Relaxed structures from a DFT study of the (11-26)[1-100] symmetric tilt grain boundary in hcp Ti

They can include metastable forms and reference structures, such as a clean host or a free molecule. Learned potentials proposed many of the starting structures, and made any amorphous part.

One form of the boundary (Ti72), relaxed in r2SCAN:
72
Lattice="5.0848 0 0 0 9.9539 0 0 0 24.8941" pbc="T T T"
Ti 3.387 2.023 0.047
Ti 4.241 7 0.047
Ti 0.888 3.405 0.968
Ti 1.655 8.382 0.968
Ti 3.362 4.623 1.362
Ti 4.265 9.6 1.362
Ti 1.582 0.982 2.355
Ti 0.96 5.959 2.355
Ti 4.193 2.351 2.665
Ti 3.434 7.328 2.665
Ti 1.763 3.539 3.956
Ti 4.2 4.77 3.956
Ti 0.78 8.516 3.956
Ti 3.427 9.747 3.956
Ti 4.193 2.351 5.247
Ti 3.434 7.328 5.247
Ti 1.582 0.982 5.556
Ti 0.96 5.959 5.556
Ti 3.362 4.623 6.549
Ti 4.265 9.6 6.549
Ti 0.888 3.405 6.944
Ti 1.655 8.382 6.944
Ti 3.387 2.023 7.865
Ti 4.241 7 7.865
Ti 0.863 0.792 8.395
Ti 1.679 5.769 8.395
Ti 4.233 4.419 9.244
Ti 3.394 9.396 9.244
Ti 1.687 3.159 9.757
Ti 0.856 8.136 9.757
Ti 4.229 1.818 10.602
Ti 3.398 6.795 10.602
Ti 1.691 0.558 11.115
Ti 0.852 5.535 11.115
Ti 3.406 4.185 11.964
Ti 4.221 9.162 11.964
Ti 0.844 2.954 12.494
Ti 1.698 7.931 12.494
Ti 3.43 1.572 13.415
Ti 4.197 6.549 13.415
Ti 0.819 0.354 13.809
Ti 1.723 5.331 13.809
Ti 4.124 3.995 14.802
Ti 3.503 8.972 14.802
Ti 1.651 2.626 15.112
Ti 0.891 7.603 15.112
Ti 1.658 0.207 16.403
Ti 4.305 1.438 16.403
Ti 0.884 5.184 16.403
Ti 3.322 6.415 16.403
Ti 1.651 2.626 17.694
Ti 0.891 7.603 17.694
Ti 4.124 3.995 18.003
Ti 3.503 8.972 18.003
Ti 0.819 0.354 18.996
Ti 1.723 5.331 18.996
Ti 3.43 1.572 19.391
Ti 4.197 6.549 19.391
Ti 0.844 2.954 20.312
Ti 1.698 7.931 20.312
Ti 3.406 4.185 20.842
Ti 4.221 9.162 20.842
Ti 1.691 0.558 21.691
Ti 0.852 5.535 21.691
Ti 4.229 1.818 22.204
Ti 3.398 6.795 22.204
Ti 1.687 3.159 23.049
Ti 0.856 8.136 23.049
Ti 4.233 4.419 23.562
Ti 3.394 9.396 23.562
Ti 0.863 0.792 24.411
Ti 1.679 5.769 24.411

One form of the boundary (Ti72), relaxed in r2SCAN:
72
Lattice="5.0848 0 0 0 9.9539 0 0 0 24.8935" pbc="T T T"
Ti 0.78 3.537 1.211
Ti 3.426 4.768 1.211
Ti 1.763 8.514 1.211
Ti 4.201 9.745 1.211
Ti 3.434 2.349 2.501
Ti 4.194 7.326 2.501
Ti 0.96 0.98 2.811
Ti 1.582 5.957 2.811
Ti 4.265 4.622 3.804
Ti 3.362 9.599 3.804
Ti 1.655 3.403 4.199
Ti 0.887 8.38 4.199
Ti 4.242 2.021 5.119
Ti 3.385 6.998 5.119
Ti 1.679 0.791 5.649
Ti 0.863 5.768 5.649
Ti 3.394 4.418 6.499
Ti 4.234 9.395 6.499
Ti 0.856 3.159 7.012
Ti 1.687 8.136 7.012
Ti 3.398 1.818 7.857
Ti 4.229 6.795 7.857
Ti 0.851 0.559 8.37
Ti 1.691 5.536 8.37
Ti 4.222 4.186 9.219
Ti 3.405 9.162 9.219
Ti 1.699 2.955 9.749
Ti 0.843 7.932 9.749
Ti 4.198 1.574 10.669
Ti 3.43 6.55 10.669
Ti 1.723 0.355 11.065
Ti 0.82 5.332 11.065
Ti 3.503 3.997 12.057
Ti 4.125 8.974 12.057
Ti 0.891 2.628 12.367
Ti 1.651 7.605 12.367
Ti 0.884 0.209 13.657
Ti 3.322 1.44 13.657
Ti 1.659 5.186 13.657
Ti 4.305 6.417 13.657
Ti 0.891 2.628 14.948
Ti 1.651 7.605 14.948
Ti 3.503 3.997 15.258
Ti 4.125 8.974 15.258
Ti 1.723 0.355 16.25
Ti 0.82 5.332 16.25
Ti 4.198 1.574 16.646
Ti 3.43 6.55 16.646
Ti 1.699 2.955 17.566
Ti 0.843 7.932 17.566
Ti 4.222 4.186 18.096
Ti 3.405 9.162 18.096
Ti 0.851 0.559 18.945
Ti 1.691 5.536 18.945
Ti 3.398 1.818 19.458
Ti 4.229 6.795 19.458
Ti 0.856 3.159 20.303
Ti 1.687 8.136 20.303
Ti 3.394 4.418 20.816
Ti 4.234 9.395 20.816
Ti 1.679 0.791 21.666
Ti 0.863 5.768 21.666
Ti 4.242 2.021 22.196
Ti 3.385 6.998 22.196
Ti 1.655 3.403 23.116
Ti 0.887 8.38 23.116
Ti 4.265 4.622 23.511
Ti 3.362 9.599 23.511
Ti 0.96 0.98 24.503
Ti 1.582 5.957 24.503
Ti 3.434 2.349 24.814
Ti 4.194 7.326 24.814

One form of the boundary (Ti76), relaxed in r2SCAN:
76
Lattice="5.0848 0 0 0 9.9539 0 0 0 26.2384" pbc="T T T"
Ti 4.67 2.488 0.691
Ti 0.386 7.465 0.691
Ti 2.106 3.806 1.403
Ti 2.953 8.781 1.404
Ti 0.419 0.093 2.021
Ti 4.638 5.076 2.013
Ti 2.92 1.436 2.762
Ti 2.134 6.411 2.765
Ti 0.408 2.696 3.383
Ti 4.643 7.656 3.397
Ti 2.917 4.06 4.237
Ti 2.156 9.032 4.232
Ti 4.614 0.327 4.674
Ti 0.448 5.274 4.669
Ti 2.206 1.647 5.623
Ti 2.821 6.623 5.638
Ti 4.677 3.017 5.981
Ti 0.366 8.028 5.967
Ti 4.708 5.46 7.239
Ti 3.025 9.188 7.241
Ti 0.377 0.483 7.262
Ti 2.06 4.211 7.26
Ti 4.719 3.051 8.534
Ti 0.408 7.994 8.52
Ti 2.264 1.646 8.863
Ti 2.879 6.624 8.879
Ti 4.636 0.297 9.832
Ti 0.471 5.304 9.827
Ti 2.929 4.055 10.269
Ti 2.168 9.037 10.264
Ti 0.441 2.679 11.104
Ti 4.676 7.673 11.118
Ti 2.951 1.434 11.736
Ti 2.165 6.413 11.739
Ti 0.447 0.099 12.488
Ti 4.666 5.07 12.48
Ti 2.132 3.804 13.097
Ti 2.979 8.783 13.098
Ti 4.698 2.488 13.81
Ti 0.415 7.465 13.81
Ti 2.132 1.173 14.523
Ti 2.979 6.148 14.522
Ti 0.447 4.878 15.132
Ti 4.666 9.861 15.14
Ti 2.951 3.543 15.884
Ti 2.165 8.518 15.882
Ti 0.441 2.298 16.516
Ti 4.676 7.258 16.502
Ti 2.929 0.922 17.352
Ti 2.168 5.894 17.357
Ti 4.636 4.68 17.788
Ti 0.471 9.627 17.794
Ti 2.879 8.307 18.742
Ti 2.264 3.331 18.757
Ti 4.719 1.926 19.086
Ti 0.408 6.937 19.1
Ti 2.06 0.766 20.36
Ti 0.377 4.494 20.358
Ti 3.025 5.743 20.379
Ti 4.708 9.471 20.381
Ti 4.677 1.96 21.64
Ti 0.366 6.903 21.653
Ti 2.206 3.33 21.998
Ti 2.821 8.308 21.982
Ti 4.614 4.65 22.946
Ti 0.448 9.657 22.951
Ti 2.917 0.917 23.383
Ti 2.156 5.899 23.388
Ti 0.408 2.281 24.237
Ti 4.643 7.275 24.224
Ti 2.92 3.541 24.858
Ti 2.134 8.52 24.855
Ti 0.419 4.884 25.599
Ti 4.638 9.855 25.607
Ti 2.106 1.171 26.218
Ti 2.953 6.15 26.216

One form of the boundary (Ti76), relaxed in r2SCAN:
76
Lattice="5.0848 0 0 0 9.9539 0 0 0 26.2396" pbc="T T T"
Ti 4.692 1.435 0.696
Ti 0.393 6.412 0.696
Ti 2.117 2.687 1.322
Ti 2.967 7.664 1.322
Ti 4.704 4.058 2.168
Ti 0.38 9.035 2.168
Ti 3.002 0.311 2.605
Ti 2.083 5.288 2.605
Ti 0.307 1.646 3.562
Ti 4.777 6.623 3.562
Ti 2.929 3.034 3.906
Ti 2.156 8.011 3.906
Ti 2.164 0.482 5.183
Ti 0.484 4.211 5.183
Ti 2.921 5.459 5.183
Ti 4.601 9.188 5.183
Ti 2.929 3.034 6.461
Ti 2.156 8.011 6.461
Ti 0.307 1.646 6.805
Ti 4.777 6.623 6.805
Ti 3.002 0.311 7.762
Ti 2.083 5.288 7.762
Ti 4.704 4.058 8.199
Ti 0.38 9.035 8.199
Ti 2.117 2.687 9.045
Ti 2.967 7.664 9.045
Ti 4.692 1.435 9.671
Ti 0.393 6.412 9.671
Ti 2.11 0.096 10.417
Ti 2.975 5.073 10.417
Ti 0.423 3.805 11.031
Ti 4.661 8.782 11.031
Ti 2.943 2.488 11.743
Ti 2.142 7.465 11.743
Ti 0.423 1.172 12.456
Ti 4.661 6.149 12.456
Ti 2.11 4.881 13.069
Ti 2.975 9.858 13.069
Ti 4.692 3.542 13.816
Ti 0.393 8.519 13.816
Ti 2.117 2.29 14.442
Ti 2.967 7.267 14.442
Ti 4.704 0.919 15.288
Ti 0.38 5.896 15.288
Ti 3.002 4.666 15.724
Ti 2.083 9.643 15.724
Ti 0.307 3.331 16.682
Ti 4.777 8.308 16.682
Ti 2.929 1.942 17.026
Ti 2.156 6.919 17.026
Ti 0.484 0.766 18.303
Ti 2.164 4.495 18.303
Ti 4.601 5.742 18.303
Ti 2.921 9.472 18.303
Ti 2.929 1.942 19.581
Ti 2.156 6.919 19.581
Ti 0.307 3.331 19.924
Ti 4.777 8.308 19.924
Ti 3.002 4.666 20.882
Ti 2.083 9.643 20.882
Ti 4.704 0.919 21.319
Ti 0.38 5.896 21.319
Ti 2.117 2.29 22.164
Ti 2.967 7.267 22.164
Ti 4.692 3.542 22.791
Ti 0.393 8.519 22.791
Ti 2.11 4.881 23.537
Ti 2.975 9.858 23.537
Ti 0.423 1.172 24.151
Ti 4.661 6.149 24.151
Ti 2.943 2.488 24.863
Ti 2.142 7.465 24.863
Ti 0.423 3.805 25.576
Ti 4.661 8.782 25.576
Ti 2.11 0.096 26.189
Ti 2.975 5.073 26.189

The cleaved cell (Ti72), relaxed in r2SCAN:
72
Lattice="5.0848 0 0 0 9.9539 0 0 0 37.8935" pbc="T T F"
Ti 3.364 2.363 7.061
Ti 4.266 7.34 7.061
Ti 0.774 0.887 7.549
Ti 1.772 5.864 7.549
Ti 4.221 4.688 8.397
Ti 3.409 9.665 8.397
Ti 1.675 3.317 8.944
Ti 0.87 8.294 8.944
Ti 4.282 2.043 9.626
Ti 3.349 7.02 9.626
Ti 1.656 0.731 10.206
Ti 0.89 5.708 10.206
Ti 3.398 4.409 11.06
Ti 4.233 9.386 11.06
Ti 0.864 3.144 11.668
Ti 1.681 8.121 11.668
Ti 3.388 1.808 12.434
Ti 4.243 6.785 12.434
Ti 0.854 0.556 12.985
Ti 1.692 5.533 12.985
Ti 4.203 4.17 13.805
Ti 3.428 9.146 13.805
Ti 1.701 2.929 14.356
Ti 0.844 7.906 14.356
Ti 4.19 1.565 15.252
Ti 3.441 6.542 15.252
Ti 1.72 0.328 15.665
Ti 0.826 5.305 15.665
Ti 3.503 3.984 16.659
Ti 4.128 8.961 16.659
Ti 0.891 2.608 16.961
Ti 1.655 7.585 16.961
Ti 0.9 0.184 18.263
Ti 3.333 1.437 18.268
Ti 1.646 5.161 18.263
Ti 4.297 6.414 18.268
Ti 0.896 2.616 19.532
Ti 1.65 7.593 19.532
Ti 3.516 3.999 19.872
Ti 4.114 8.976 19.872
Ti 1.733 0.36 20.854
Ti 0.813 5.337 20.854
Ti 4.205 1.581 21.256
Ti 3.426 6.558 21.256
Ti 1.693 2.959 22.135
Ti 0.853 7.936 22.135
Ti 4.203 4.206 22.728
Ti 3.427 9.183 22.728
Ti 0.837 0.582 23.535
Ti 1.708 5.559 23.535
Ti 3.39 1.827 24.069
Ti 4.24 6.804 24.069
Ti 0.878 3.175 24.849
Ti 1.668 8.152 24.849
Ti 3.397 4.458 25.486
Ti 4.234 9.435 25.486
Ti 1.7 0.8 26.212
Ti 0.845 5.777 26.212
Ti 4.243 2.06 26.811
Ti 3.387 7.037 26.811
Ti 1.64 3.357 27.66
Ti 0.906 8.334 27.66
Ti 4.273 4.685 28.273
Ti 3.357 9.662 28.273
Ti 0.86 0.974 28.932
Ti 1.685 5.95 28.932
Ti 3.411 2.343 29.471
Ti 4.22 7.32 29.471
Ti 0.784 3.525 30.325
Ti 1.762 8.502 30.325
Ti 4.255 0.028 30.832
Ti 3.376 5.005 30.832

The cleaved cell (Ti72), relaxed in r2SCAN:
72
Lattice="5.0848 0 0 0 9.9539 0 0 0 37.8935" pbc="T T F"
Ti 0.821 1.133 7.049
Ti 1.725 6.109 7.049
Ti 4.306 4.633 7.596
Ti 3.325 9.61 7.596
Ti 1.693 3.46 8.383
Ti 0.853 8.437 8.383
Ti 4.229 2.082 9.022
Ti 3.401 7.059 9.022
Ti 1.731 0.822 9.592
Ti 0.815 5.799 9.592
Ti 3.445 4.461 10.268
Ti 4.186 9.438 10.268
Ti 0.889 3.183 11.027
Ti 1.657 8.16 11.027
Ti 3.394 1.858 11.776
Ti 4.237 6.835 11.776
Ti 0.83 0.604 12.321
Ti 1.716 5.581 12.321
Ti 4.194 4.244 13.107
Ti 3.437 9.221 13.107
Ti 1.685 2.968 13.723
Ti 0.86 7.945 13.723
Ti 4.214 1.601 14.578
Ti 3.416 6.578 14.578
Ti 1.729 0.382 14.989
Ti 0.816 5.359 14.989
Ti 3.522 4.017 15.976
Ti 4.109 8.994 15.976
Ti 0.897 2.636 16.321
Ti 1.649 7.613 16.321
Ti 0.91 0.194 17.582
Ti 3.344 1.46 17.585
Ti 1.636 5.171 17.582
Ti 4.286 6.437 17.585
Ti 0.887 2.629 18.875
Ti 1.659 7.606 18.875
Ti 3.509 4.013 19.196
Ti 4.122 8.99 19.196
Ti 1.723 0.366 20.18
Ti 0.823 5.343 20.18
Ti 4.196 1.596 20.605
Ti 3.435 6.573 20.605
Ti 1.698 2.968 21.459
Ti 0.847 7.945 21.459
Ti 4.204 4.214 22.053
Ti 3.426 9.191 22.053
Ti 0.847 0.588 22.856
Ti 1.699 5.565 22.856
Ti 3.377 1.847 23.425
Ti 4.254 6.824 23.425
Ti 0.871 3.161 24.162
Ti 1.675 8.138 24.162
Ti 3.409 4.479 24.824
Ti 4.222 9.456 24.824
Ti 1.714 0.796 25.544
Ti 0.832 5.773 25.544
Ti 4.236 2.089 26.167
Ti 3.395 7.066 26.167
Ti 1.679 3.378 26.873
Ti 0.867 8.355 26.873
Ti 4.189 4.673 27.658
Ti 3.442 9.65 27.658
Ti 0.806 1.019 28.3
Ti 1.74 5.996 28.3
Ti 3.409 2.286 28.905
Ti 4.222 7.263 28.905
Ti 0.858 3.661 29.513
Ti 1.688 8.638 29.513
Ti 3.319 4.833 30.324
Ti 4.312 9.81 30.324
Ti 1.731 1.333 30.844
Ti 0.815 6.309 30.844
